Relaxed structures from a DFT study of the etch step (*Ge)(*GeH)2GeH + H2O(g) → (*Ge)(*GeH)2Ge(OH) + H2(g) (H2O replacing H) on Ge(110), with one H on each top Ge atom

They can include metastable forms, forms that only their symmetry keeps from distorting, and reference structures, such as a clean host or a free molecule. Many lattices were held, and may come from another functional. Learned potentials proposed many of the starting structures, and made any amorphous part.

A slab (60 Ge, 26 H and 1 O atoms), relaxed in r2SCAN+rVV10 with the first 24 atoms held:
87
Lattice="11.9997 0 0 0 11.3135 0 0 0 25" pbc="T T F"
H 2 0.518 6
H 6 0.518 6
H 10 0.518 6
H 0 3.724 6
H 4 3.724 6
H 8 3.724 6
H 2 6.175 6
H 6 6.175 6
H 10 6.175 6
H 0 9.381 6
H 4 9.381 6
H 8 9.381 6
Ge 2 1.414 7.253
Ge 6 1.414 7.253
Ge 10 1.414 7.253
Ge 0 2.828 7.253
Ge 4 2.828 7.253
Ge 8 2.828 7.253
Ge 2 7.071 7.253
Ge 6 7.071 7.253
Ge 10 7.071 7.253
Ge 0 8.485 7.253
Ge 4 8.485 7.253
Ge 8 8.485 7.253
Ge 2.004 0 9.237
Ge 6.004 -0.001 9.237
Ge 10.001 0.001 9.238
Ge 0.004 4.243 9.239
Ge 4.003 4.242 9.24
Ge 8.002 4.243 9.239
Ge 2.004 5.656 9.238
Ge 6.002 5.657 9.239
Ge 10.003 5.656 9.237
Ge 0.002 9.901 9.239
Ge 4.003 9.899 9.238
Ge 8.003 9.897 9.239
Ge 2.009 1.413 11.236
Ge 6.007 1.413 11.234
Ge 10.005 1.414 11.236
Ge 0.009 2.829 11.237
Ge 4.01 2.833 11.243
Ge 8.005 2.835 11.242
Ge 2.009 7.067 11.236
Ge 6.008 7.064 11.241
Ge 10.01 7.066 11.235
Ge 0.01 8.486 11.237
Ge 4.01 8.484 11.235
Ge 8.008 8.482 11.234
Ge 0.014 4.24 13.236
Ge 4.018 4.244 13.243
Ge 8.003 4.246 13.244
Ge 2.014 5.655 13.235
Ge 10.011 5.651 13.232
Ge 0.008 9.896 13.237
Ge 4.008 9.892 13.233
Ge 8.01 9.893 13.231
Ge 2.009 11.31 13.231
Ge 6.008 11.306 13.227
Ge 10.008 11.311 13.231
Ge 6.009 5.675 13.257
Ge 2.008 1.42 15.211
Ge 6.008 1.419 15.204
Ge 10.008 1.423 15.211
Ge 0.009 2.81 15.213
Ge 4.008 2.806 15.217
Ge 8.007 2.808 15.218
Ge 2.01 7.079 15.214
Ge 10.013 7.079 15.208
Ge 0.011 8.466 15.215
Ge 4.001 8.477 15.22
Ge 8.016 8.467 15.209
Ge 6.004 7.097 15.253
H 8.063 9.401 16.449
H 2.006 0.515 16.469
H 6.008 0.511 16.457
H 10.008 0.517 16.468
H 0.008 3.712 16.472
H 4.015 3.702 16.481
H 7.999 3.703 16.482
H 2.009 6.174 16.47
H 6.008 6.168 16.487
H 10.006 6.176 16.468
H 0.006 9.369 16.474
H 3.947 9.415 16.451
H 5.743 9.544 17.942
O 5.939 8.678 18.315
H 6.882 8.714 18.507

A slab (60 Ge, 26 H and 1 O atoms), relaxed in r2SCAN+rVV10 with the first 24 atoms held:
87
Lattice="11.9997 0 0 0 11.3135 0 0 0 25" pbc="T T F"
H 2 0.518 6
H 6 0.518 6
H 10 0.518 6
H 0 3.724 6
H 4 3.724 6
H 8 3.724 6
H 2 6.175 6
H 6 6.175 6
H 10 6.175 6
H 0 9.381 6
H 4 9.381 6
H 8 9.381 6
Ge 2 1.414 7.253
Ge 6 1.414 7.253
Ge 10 1.414 7.253
Ge 0 2.828 7.253
Ge 4 2.828 7.253
Ge 8 2.828 7.253
Ge 2 7.071 7.253
Ge 6 7.071 7.253
Ge 10 7.071 7.253
Ge 0 8.485 7.253
Ge 4 8.485 7.253
Ge 8 8.485 7.253
Ge 2.002 0 9.239
Ge 10.003 -0.001 9.237
Ge 0.002 4.243 9.239
Ge 4.002 4.244 9.238
Ge 8.002 4.243 9.241
Ge 2.002 5.657 9.237
Ge 6.002 5.658 9.24
Ge 10.002 5.657 9.238
Ge 0.003 9.898 9.24
Ge 4 9.898 9.241
Ge 8.002 9.899 9.238
Ge 6.001 11.31 9.233
Ge 2.007 1.411 11.239
Ge 6.007 1.414 11.224
Ge 10.008 1.411 11.235
Ge 0.008 2.83 11.239
Ge 4.007 2.83 11.236
Ge 8.008 2.83 11.24
Ge 2.009 7.066 11.236
Ge 6.004 7.067 11.239
Ge 10.007 7.067 11.238
Ge 0.009 8.484 11.239
Ge 4.007 8.488 11.243
Ge 8.007 8.484 11.236
Ge 2.005 0.002 13.239
Ge 6.001 0.003 13.222
Ge 10.006 0.002 13.235
Ge 0.004 4.239 13.24
Ge 4.005 4.233 13.241
Ge 8.003 4.236 13.245
Ge 2.005 5.652 13.232
Ge 6.003 5.653 13.239
Ge 10.003 5.656 13.24
Ge 0.006 9.899 13.236
Ge 4.004 9.899 13.243
Ge 8.004 9.904 13.229
Ge 2 1.416 15.228
Ge 5.994 1.44 15.206
Ge 10.008 1.427 15.216
Ge 0.008 2.812 15.221
Ge 3.987 2.817 15.235
Ge 8.013 2.818 15.238
Ge 2.01 7.078 15.21
Ge 5.997 7.084 15.215
Ge 10.009 7.088 15.217
Ge 0.013 8.471 15.214
Ge 4.002 8.476 15.225
Ge 8.002 8.466 15.2
H 1.993 0.508 16.48
H 10.011 0.513 16.468
H 0.001 3.718 16.477
H 3.983 3.735 16.48
H 8.03 3.731 16.487
H 2 6.171 16.465
H 6.012 6.181 16.474
H 9.999 6.186 16.475
H 0.013 9.374 16.472
H 3.997 9.376 16.482
H 7.999 9.382 16.459
O 5.871 0.373 16.664
H 6.569 11.019 16.669
H 5.893 2.343 18.426
H 5.878 3.048 18.671

A slab (60 Ge, 26 H and 1 O atoms), relaxed in r2SCAN+rVV10 with the first 24 atoms held:
87
Lattice="11.9997 0 0 0 11.3135 0 0 0 25" pbc="T T F"
H 2 0.518 6
H 6 0.518 6
H 10 0.518 6
H 0 3.724 6
H 4 3.724 6
H 8 3.724 6
H 2 6.175 6
H 6 6.175 6
H 10 6.175 6
H 0 9.381 6
H 4 9.381 6
H 8 9.381 6
Ge 2 1.414 7.253
Ge 6 1.414 7.253
Ge 10 1.414 7.253
Ge 0 2.828 7.253
Ge 4 2.828 7.253
Ge 8 2.828 7.253
Ge 2 7.071 7.253
Ge 6 7.071 7.253
Ge 10 7.071 7.253
Ge 0 8.485 7.253
Ge 4 8.485 7.253
Ge 8 8.485 7.253
Ge 1.999 0 9.237
Ge 6 0.001 9.237
Ge 9.999 0 9.239
Ge 3.999 4.243 9.242
Ge 7.998 4.243 9.238
Ge 11.998 4.243 9.239
Ge 1.999 5.656 9.238
Ge 5.999 5.657 9.238
Ge 9.998 5.656 9.236
Ge 0 9.898 9.24
Ge 4 9.9 9.239
Ge 7.999 9.899 9.241
Ge 1.995 1.417 11.229
Ge 5.994 1.417 11.23
Ge 9.993 1.415 11.235
Ge 3.994 2.836 11.245
Ge 7.994 2.835 11.239
Ge 11.993 2.834 11.239
Ge 2.002 7.065 11.239
Ge 5.997 7.062 11.241
Ge 9.997 7.066 11.235
Ge 4.001 8.486 11.237
Ge 7.997 8.484 11.24
Ge 11.997 8.482 11.238
Ge 1.999 0 13.22
Ge 6.006 0.005 13.223
Ge 10.001 0.003 13.234
Ge 0 4.248 13.239
Ge 8.001 4.242 13.243
Ge 5.995 5.649 13.242
Ge 2.007 5.654 13.242
Ge 9.999 5.661 13.238
Ge 0 9.899 13.232
Ge 4.005 9.906 13.229
Ge 8.002 9.9 13.234
Ge 3.999 4.221 13.266
Ge 1.99 1.416 15.204
Ge 6.011 1.408 15.213
Ge 10.001 1.426 15.215
Ge -0.001 2.816 15.213
Ge 7.998 2.808 15.217
Ge 2 7.091 15.216
Ge 6.008 7.085 15.217
Ge 10.002 7.091 15.216
Ge 0.002 8.48 15.217
Ge 4.006 8.471 15.203
Ge 8.003 8.478 15.218
Ge 4.006 2.782 15.253
H 1.934 0.48 16.439
H 6.074 0.471 16.433
H 10.006 0.518 16.47
H 0.009 3.714 16.476
H 4.001 3.692 16.502
H 7.996 3.709 16.476
H 2.007 6.192 16.478
H 5.999 6.189 16.48
H 10.004 6.185 16.473
H 0.003 9.384 16.475
H 4.008 9.381 16.465
H 8 9.382 16.477
H 4.163 11.29 17.78
O 4.13 0.795 18.289
H 3.207 0.869 18.553

A slab (60 Ge, 26 H and 1 O atoms), relaxed in r2SCAN+rVV10 with the first 24 atoms held:
87
Lattice="11.9997 0 0 0 11.3135 0 0 0 25" pbc="T T F"
H 2 0.518 6
H 6 0.518 6
H 10 0.518 6
H 0 3.724 6
H 4 3.724 6
H 8 3.724 6
H 2 6.175 6
H 6 6.175 6
H 10 6.175 6
H 0 9.381 6
H 4 9.381 6
H 8 9.381 6
Ge 2 1.414 7.253
Ge 6 1.414 7.253
Ge 10 1.414 7.253
Ge 0 2.828 7.253
Ge 4 2.828 7.253
Ge 8 2.828 7.253
Ge 2 7.071 7.253
Ge 6 7.071 7.253
Ge 10 7.071 7.253
Ge 0 8.485 7.253
Ge 4 8.485 7.253
Ge 8 8.485 7.253
Ge 1.998 0 9.238
Ge 5.998 0 9.238
Ge 9.998 -0.001 9.237
Ge -0.001 4.243 9.24
Ge 3.998 4.243 9.238
Ge 7.999 4.244 9.238
Ge 1.999 5.658 9.239
Ge 5.998 5.657 9.238
Ge 9.999 5.658 9.239
Ge -0.001 9.899 9.238
Ge 3.998 9.9 9.239
Ge 7.998 9.9 9.239
Ge 1.997 1.41 11.237
Ge 5.996 1.41 11.237
Ge 9.998 1.411 11.236
Ge 3.996 2.828 11.235
Ge 7.996 2.828 11.234
Ge 11.997 2.829 11.238
Ge 1.998 7.069 11.238
Ge 5.996 7.071 11.236
Ge 9.995 7.071 11.237
Ge 3.997 8.491 11.242
Ge 7.994 8.491 11.241
Ge 11.997 8.487 11.238
Ge 2 0.002 13.238
Ge 5.997 0.017 13.248
Ge 3.996 4.23 13.238
Ge 7.996 4.241 13.23
Ge 11.998 4.24 13.238
Ge 2 5.653 13.234
Ge 5.992 5.651 13.23
Ge 9.998 5.655 13.233
Ge 0.002 9.897 13.238
Ge 4.004 9.903 13.242
Ge 7.992 9.906 13.24
Ge 9.999 11.31 13.234
Ge 2.004 1.427 15.218
Ge 5.989 1.432 15.24
Ge 10.006 1.426 15.211
Ge 0.004 2.814 15.217
Ge 3.995 2.824 15.234
Ge 8 2.803 15.201
Ge 2.004 7.078 15.215
Ge 6.001 7.076 15.21
Ge 10.001 7.084 15.211
Ge 0.005 8.467 15.215
Ge 4.003 8.467 15.217
Ge 7.999 8.468 15.213
H 8.038 3.735 16.447
H 1.996 0.517 16.471
H 6.006 0.503 16.467
H 9.998 0.523 16.471
H -0.001 3.718 16.475
H 3.973 3.751 16.469
H 2.002 6.173 16.472
H 6.004 6.167 16.468
H 10.001 6.178 16.469
H 0.002 9.369 16.474
H 4.007 9.367 16.478
H 7.995 9.366 16.476
H 6.467 3.599 17.9
O 5.911 2.946 18.338
H 6.536 2.387 18.813

A slab (60 Ge, 26 H and 1 O atoms), relaxed in r2SCAN+rVV10 with the first 24 atoms held:
87
Lattice="11.9997 0 0 0 11.3135 0 0 0 25" pbc="T T F"
H 2 0.518 6
H 6 0.518 6
H 10 0.518 6
H 0 3.724 6
H 4 3.724 6
H 8 3.724 6
H 2 6.175 6
H 6 6.175 6
H 10 6.175 6
H 0 9.381 6
H 4 9.381 6
H 8 9.381 6
Ge 2 1.414 7.253
Ge 6 1.414 7.253
Ge 10 1.414 7.253
Ge 0 2.828 7.253
Ge 4 2.828 7.253
Ge 8 2.828 7.253
Ge 2 7.071 7.253
Ge 6 7.071 7.253
Ge 10 7.071 7.253
Ge 0 8.485 7.253
Ge 4 8.485 7.253
Ge 8 8.485 7.253
Ge 1.999 0 9.237
Ge 5.999 0 9.236
Ge 9.999 -0.001 9.238
Ge 3.998 4.243 9.241
Ge 7.998 4.242 9.24
Ge 11.998 4.243 9.239
Ge 1.999 5.657 9.238
Ge 5.998 5.657 9.239
Ge 9.997 5.656 9.237
Ge 0 9.899 9.239
Ge 3.999 9.899 9.239
Ge 7.998 9.898 9.24
Ge 1.998 1.415 11.232
Ge 5.997 1.413 11.231
Ge 9.998 1.412 11.236
Ge 3.998 2.833 11.242
Ge 7.998 2.831 11.239
Ge 11.996 2.831 11.239
Ge 1.999 7.065 11.238
Ge 5.994 7.064 11.24
Ge 9.996 7.068 11.235
Ge 3.996 8.486 11.239
Ge 7.995 8.485 11.24
Ge 11.997 8.484 11.236
Ge 1.997 0.003 13.228
Ge 5.999 0 13.225
Ge 9.999 -0.001 13.234
Ge 0 4.246 13.237
Ge 7.999 4.242 13.239
Ge 2.008 5.65 13.237
Ge 5.994 5.651 13.241
Ge 9.999 5.659 13.235
Ge 0 9.898 13.233
Ge 3.998 9.901 13.236
Ge 7.999 9.897 13.237
Ge 4.001 4.22 13.26
Ge 1.995 1.421 15.213
Ge 6.01 1.424 15.202
Ge 10.004 1.426 15.212
Ge 0.001 2.816 15.214
Ge 8.006 2.813 15.215
Ge 2.003 7.083 15.213
Ge 6.003 7.082 15.217
Ge 10.001 7.086 15.213
Ge 0.003 8.47 15.212
Ge 4.003 8.471 15.213
Ge 8 8.472 15.217
Ge 4.002 2.798 15.257
H 1.944 0.48 16.444
H 6.072 0.48 16.426
H 10.005 0.52 16.469
H 0.003 3.717 16.474
H 4.01 3.72 16.495
H 7.998 3.711 16.476
H 2.006 6.182 16.473
H 6 6.182 16.478
H 10 6.18 16.47
H 0.004 9.374 16.471
H 4.003 9.38 16.473
H 8 9.375 16.476
H 4.663 0.586 17.923
O 4.054 1.211 18.33
H 3.24 0.71 18.442

A slab (60 Ge, 24 H and 1 O atoms), relaxed in r2SCAN+rVV10 with the first 24 atoms held:
85
Lattice="11.9997 0 0 0 11.3135 0 0 0 25" pbc="T T F"
H 2 0.518 6
H 6 0.518 6
H 10 0.518 6
H 0 3.724 6
H 4 3.724 6
H 8 3.724 6
H 2 6.175 6
H 6 6.175 6
H 10 6.175 6
H 0 9.381 6
H 4 9.381 6
H 8 9.381 6
Ge 2 1.414 7.253
Ge 6 1.414 7.253
Ge 10 1.414 7.253
Ge 0 2.828 7.253
Ge 4 2.828 7.253
Ge 8 2.828 7.253
Ge 2 7.071 7.253
Ge 6 7.071 7.253
Ge 10 7.071 7.253
Ge 0 8.485 7.253
Ge 4 8.485 7.253
Ge 8 8.485 7.253
Ge 2.001 0 9.238
Ge 10 0.001 9.238
Ge 3.999 4.245 9.24
Ge 7.998 4.243 9.24
Ge 11.998 4.242 9.239
Ge 1.998 5.657 9.237
Ge 5.999 5.658 9.24
Ge 9.998 5.656 9.237
Ge 0 9.901 9.24
Ge 4.001 9.898 9.241
Ge 8.002 9.898 9.242
Ge 6.001 11.311 9.234
Ge 2.002 1.413 11.236
Ge 6 1.415 11.227
Ge 10 1.413 11.237
Ge 0.001 2.829 11.237
Ge 4.001 2.835 11.241
Ge 8 2.833 11.241
Ge 2 7.069 11.234
Ge 6 7.07 11.239
Ge 10.001 7.067 11.235
Ge -0.001 8.487 11.237
Ge 3.999 8.488 11.242
Ge 8.002 8.487 11.243
Ge 10.002 0.001 13.236
Ge 0.002 4.237 13.238
Ge 4.002 4.249 13.24
Ge 7.999 4.251 13.237
Ge 1.997 5.658 13.233
Ge 6 5.669 13.247
Ge 10.006 5.658 13.234
Ge 0.002 9.896 13.238
Ge 3.998 9.894 13.248
Ge 8.006 9.894 13.247
Ge 2.002 11.312 13.232
Ge 6.002 11.3 13.212
Ge 1.996 1.417 15.217
Ge 6.002 1.431 15.167
Ge 10.005 1.424 15.219
Ge 0.003 2.81 15.219
Ge 3.989 2.813 15.217
Ge 8.012 2.819 15.217
Ge 2.003 7.081 15.212
Ge 6 7.099 15.227
Ge 9.998 7.082 15.213
Ge 0.001 8.465 15.213
Ge 3.995 8.478 15.236
Ge 8.004 8.478 15.235
O 6.004 0.22 16.519
H 1.994 0.51 16.472
H 10.003 0.517 16.474
H 0.005 3.716 16.476
H 3.997 3.713 16.481
H 8.001 3.719 16.48
H 1.992 6.168 16.464
H 6 6.18 16.476
H 10.011 6.168 16.465
H 0.002 9.371 16.47
H 3.974 9.382 16.489
H 8.025 9.381 16.488
H 6.016 0.65 17.382

A slab (60 Ge, 24 H and 1 O atoms), relaxed in r2SCAN+rVV10 with the first 24 atoms held:
85
Lattice="11.9997 0 0 0 11.3135 0 0 0 25" pbc="T T F"
H 2 0.518 6
H 6 0.518 6
H 10 0.518 6
H 0 3.724 6
H 4 3.724 6
H 8 3.724 6
H 2 6.175 6
H 6 6.175 6
H 10 6.175 6
H 0 9.381 6
H 4 9.381 6
H 8 9.381 6
Ge 2 1.414 7.253
Ge 6 1.414 7.253
Ge 10 1.414 7.253
Ge 0 2.828 7.253
Ge 4 2.828 7.253
Ge 8 2.828 7.253
Ge 2 7.071 7.253
Ge 6 7.071 7.253
Ge 10 7.071 7.253
Ge 0 8.485 7.253
Ge 4 8.485 7.253
Ge 8 8.485 7.253
Ge 2.001 0 9.238
Ge 9.999 0 9.237
Ge -0.001 4.241 9.239
Ge 3.999 4.244 9.239
Ge 7.998 4.242 9.24
Ge 1.999 5.657 9.238
Ge 5.999 5.658 9.239
Ge 9.999 5.656 9.237
Ge 0 9.9 9.24
Ge 4.001 9.898 9.241
Ge 8.002 9.897 9.242
Ge 6.002 11.312 9.234
Ge 2.004 1.413 11.236
Ge 6.002 1.416 11.228
Ge 10.001 1.413 11.235
Ge 0.002 2.829 11.237
Ge 4.002 2.834 11.24
Ge 8.002 2.834 11.243
Ge 1.999 7.071 11.233
Ge 6 7.07 11.238
Ge 10 7.067 11.234
Ge 3.999 8.489 11.243
Ge 8.001 8.487 11.244
Ge 11.998 8.488 11.238
Ge 2.004 0 13.234
Ge 10.004 0.001 13.234
Ge 0.002 4.24 13.236
Ge 4.002 4.252 13.237
Ge 8 4.25 13.241
Ge 1.998 5.661 13.233
Ge 6.001 5.669 13.245
Ge 10.005 5.658 13.234
Ge 0.004 9.897 13.239
Ge 4.001 9.895 13.247
Ge 8.008 9.896 13.246
Ge 6.004 11.303 13.216
Ge 1.993 1.422 15.215
Ge 5.997 1.438 15.169
Ge 10.002 1.423 15.215
Ge 3.985 2.819 15.214
Ge 8.011 2.821 15.225
Ge 11.998 2.814 15.216
Ge 2.007 7.084 15.212
Ge 6.003 7.1 15.225
Ge 10.001 7.081 15.213
Ge 0.003 8.465 15.215
Ge 4 8.479 15.234
Ge 8.007 8.478 15.232
O 5.989 0.241 16.534
H 1.991 0.515 16.471
H 10.007 0.516 16.469
H -0.001 3.717 16.474
H 3.999 3.717 16.48
H 8.012 3.723 16.486
H 1.997 6.169 16.463
H 6.005 6.182 16.474
H 10.01 6.167 16.464
H 0.003 9.37 16.472
H 3.978 9.379 16.489
H 8.025 9.381 16.485
H 5.89 0.685 17.384

A slab (60 Ge, 24 H and 1 O atoms), relaxed in r2SCAN+rVV10 with the first 24 atoms held:
85
Lattice="11.9997 0 0 0 11.3135 0 0 0 25" pbc="T T F"
H 2 0.518 6
H 6 0.518 6
H 10 0.518 6
H 0 3.724 6
H 4 3.724 6
H 8 3.724 6
H 2 6.175 6
H 6 6.175 6
H 10 6.175 6
H 0 9.381 6
H 4 9.381 6
H 8 9.381 6
Ge 2 1.414 7.253
Ge 6 1.414 7.253
Ge 10 1.414 7.253
Ge 0 2.828 7.253
Ge 4 2.828 7.253
Ge 8 2.828 7.253
Ge 2 7.071 7.253
Ge 6 7.071 7.253
Ge 10 7.071 7.253
Ge 0 8.485 7.253
Ge 4 8.485 7.253
Ge 8 8.485 7.253
Ge 2.001 -0.001 9.238
Ge 10.001 0.001 9.24
Ge 3.997 4.242 9.239
Ge 8 4.241 9.24
Ge 11.998 4.24 9.24
Ge 1.997 5.657 9.238
Ge 5.998 5.655 9.238
Ge 9.999 5.656 9.238
Ge -0.001 9.899 9.241
Ge 4.002 9.899 9.238
Ge 8.004 9.896 9.242
Ge 6.003 11.31 9.232
Ge 2.001 1.41 11.238
Ge 6 1.415 11.222
Ge 10.001 1.41 11.241
Ge 0.001 2.83 11.242
Ge 4 2.831 11.239
Ge 8.002 2.83 11.241
Ge 1.998 7.071 11.236
Ge 6.003 7.066 11.238
Ge 10.002 7.063 11.241
Ge 4.002 8.484 11.236
Ge 8.003 8.485 11.243
Ge 11.998 8.488 11.241
Ge 1.998 0 13.24
Ge 6.003 0.001 13.217
Ge 9.997 0.002 13.244
Ge 0.005 4.239 13.244
Ge 3.998 4.247 13.237
Ge 8.001 4.236 13.247
Ge 1.999 5.664 13.239
Ge 6.003 5.656 13.24
Ge 10.003 5.654 13.244
Ge 4.001 9.901 13.23
Ge 7.999 9.895 13.246
Ge 11.997 9.898 13.244
Ge 1.998 1.424 15.222
Ge 6.004 1.444 15.191
Ge 10.004 1.421 15.23
Ge 0.001 2.811 15.225
Ge 3.989 2.823 15.222
Ge 8.012 2.817 15.239
Ge 2.002 7.086 15.224
Ge 6.011 7.083 15.222
Ge 10.001 7.081 15.224
Ge 0 8.47 15.225
Ge 4.007 8.467 15.207
Ge 8.006 8.477 15.233
H 2.003 0.514 16.477
H 10.012 0.512 16.482
H 0.007 3.718 16.481
H 3.988 3.727 16.481
H 8.001 3.727 16.491
H 2.012 6.177 16.479
H 5.995 6.177 16.478
H 10.008 6.171 16.479
H 0.002 9.376 16.481
H 4.002 9.383 16.466
H 8.007 9.381 16.487
O 6.104 0.396 16.66
H 5.368 11.084 16.695

A slab (60 Ge, 24 H and 1 O atoms), relaxed in r2SCAN+rVV10 with the first 24 atoms held:
85
Lattice="11.9997 0 0 0 11.3135 0 0 0 25" pbc="T T F"
H 2 0.518 6
H 6 0.518 6
H 10 0.518 6
H 0 3.724 6
H 4 3.724 6
H 8 3.724 6
H 2 6.175 6
H 6 6.175 6
H 10 6.175 6
H 0 9.381 6
H 4 9.381 6
H 8 9.381 6
Ge 2 1.414 7.253
Ge 6 1.414 7.253
Ge 10 1.414 7.253
Ge 0 2.828 7.253
Ge 4 2.828 7.253
Ge 8 2.828 7.253
Ge 2 7.071 7.253
Ge 6 7.071 7.253
Ge 10 7.071 7.253
Ge 0 8.485 7.253
Ge 4 8.485 7.253
Ge 8 8.485 7.253
Ge 1.999 0.001 9.238
Ge 9.999 0.001 9.238
Ge 3.996 4.243 9.24
Ge 7.998 4.243 9.238
Ge 11.998 4.243 9.239
Ge 1.997 5.658 9.238
Ge 5.996 5.656 9.238
Ge 9.999 5.657 9.238
Ge 3.997 9.897 9.239
Ge 8 9.899 9.238
Ge 11.998 9.9 9.24
Ge 5.999 11.309 9.231
Ge 2.002 1.411 11.237
Ge 6.003 1.415 11.221
Ge 10.002 1.415 11.234
Ge 0.002 2.832 11.238
Ge 4.002 2.83 11.239
Ge 8.003 2.833 11.236
Ge 1.998 7.068 11.237
Ge 5.996 7.069 11.236
Ge 10.001 7.069 11.235
Ge -0.001 8.489 11.241
Ge 3.996 8.488 11.241
Ge 7.999 8.485 11.235
Ge 2.004 0 13.237
Ge 5.999 0.001 13.214
Ge 10.002 0.006 13.237
Ge 0.004 4.239 13.241
Ge 4.005 4.237 13.243
Ge 8.002 4.246 13.235
Ge 2.003 5.654 13.236
Ge 6 5.66 13.238
Ge 10.005 5.66 13.235
Ge 0 9.901 13.24
Ge 4.002 9.897 13.243
Ge 8.001 9.905 13.227
Ge 2.001 1.415 15.223
Ge 6.002 1.441 15.187
Ge 10.005 1.432 15.216
Ge 0.009 2.811 15.221
Ge 3.992 2.811 15.231
Ge 8.011 2.826 15.223
Ge 2.005 7.081 15.213
Ge 5.993 7.089 15.218
Ge 10.004 7.087 15.216
Ge 0.005 8.471 15.218
Ge 3.997 8.479 15.23
Ge 7.999 8.467 15.2
H 1.993 0.507 16.476
H 10 0.519 16.469
H 0.005 3.716 16.477
H 4.002 3.718 16.485
H 8.01 3.731 16.481
H 1.998 6.173 16.468
H 6.011 6.181 16.474
H 9.994 6.182 16.472
H 0.006 9.374 16.475
H 3.993 9.382 16.485
H 8.005 9.383 16.46
O 5.916 0.387 16.653
H 6.636 11.056 16.664
